InGeS (R-3m)

This crystal was derived from InSnTe (R-3m; itself a constructed crystal) by replacing Sn by Ge, then replacing Te by S.

Our DFT code relaxed the cell in r2SCAN+rVV10, with our DFT code's soft PAW datasets, plane waves to 500 eV, Gaussian smearing of 0.1 eV. That geometry also served for the hybrid HSE06 (our DFT code). A copy was also relaxed with rVV10 (our DFT code) and vdW-DF2 (VASP).

Computing times, on virtual CPUs of a shared Intel Xeon server
Method | k-points | One run
r2SCAN+rVV10 (our DFT code) | 10×10×10 | 2.6 min on 1 CPU
rVV10 (our DFT code) | 10×10×10 | 91 s on 1 CPU
vdW-DF2 (VASP) | 10×10×10 | not given
r2SCAN (our DFT code) | 10×10×10 | 80 s on 1 CPU
HSE06 (our DFT code) | 6×6×6 | 52 s on 4 CPUs
One run is the wall time to compute the 6-atom cell from scratch, at fixed geometry with those k-points, plus any analysis of its bands, orbitals and charges, which differs between methods.

The formation energy's elemental references include the S8 molecule. vdW-DF2 is the second nonlocal van der Waals functional, made for molecules. vdW-DF2 typically makes a semiconductor's gap 1.0 eV too narrow.

{"space_group": "R-3m (No. 166, hexagonal axes)", "abc_angstrom": [3.936, 3.936, 33.921], "angles": [90, 90, 120], "sites": [["In", "6c", 0, 0, 0.2436], ["Ge", "6c", 0, 0, 0.3208], ["S", "6c", 0, 0, 0.1226]]}

In has 1 Ge at 2.62 and 3 S at 2.53 Å.

Property | Method and value
Band gap (eV) | r2SCAN+rVV10 gives 0.65, HSE06 gives 1.04, rVV10 gives 0.00, vdW-DF2 gives 0.00
Formation energy (eV/atom) | r2SCAN+rVV10 gives −0.494, rVV10 gives −0.402, vdW-DF2 gives −0.416
Volume per atom (Å³) | r2SCAN+rVV10 gives 25.28, rVV10 gives 26.56, vdW-DF2 gives 28.77
Bulk modulus (GPa) | rVV10 gives 37
Harmonic-mean electron mass (m_e) | r2SCAN+rVV10 gives 0.086
Harmonic-mean hole mass (m_e) | r2SCAN+rVV10 gives 0.18
Shear modulus (GPa) | rVV10 gives 20
Highest TO phonon at Γ (cm⁻¹) | r2SCAN+rVV10 gives 293, rVV10 gives 271

In r2SCAN+rVV10 the valence edge is mainly S p and Ge p; the conduction edge is mainly In s and Ge s.

At 0 K, r2SCAN+rVV10 finds no imaginary vibration at the zone centre.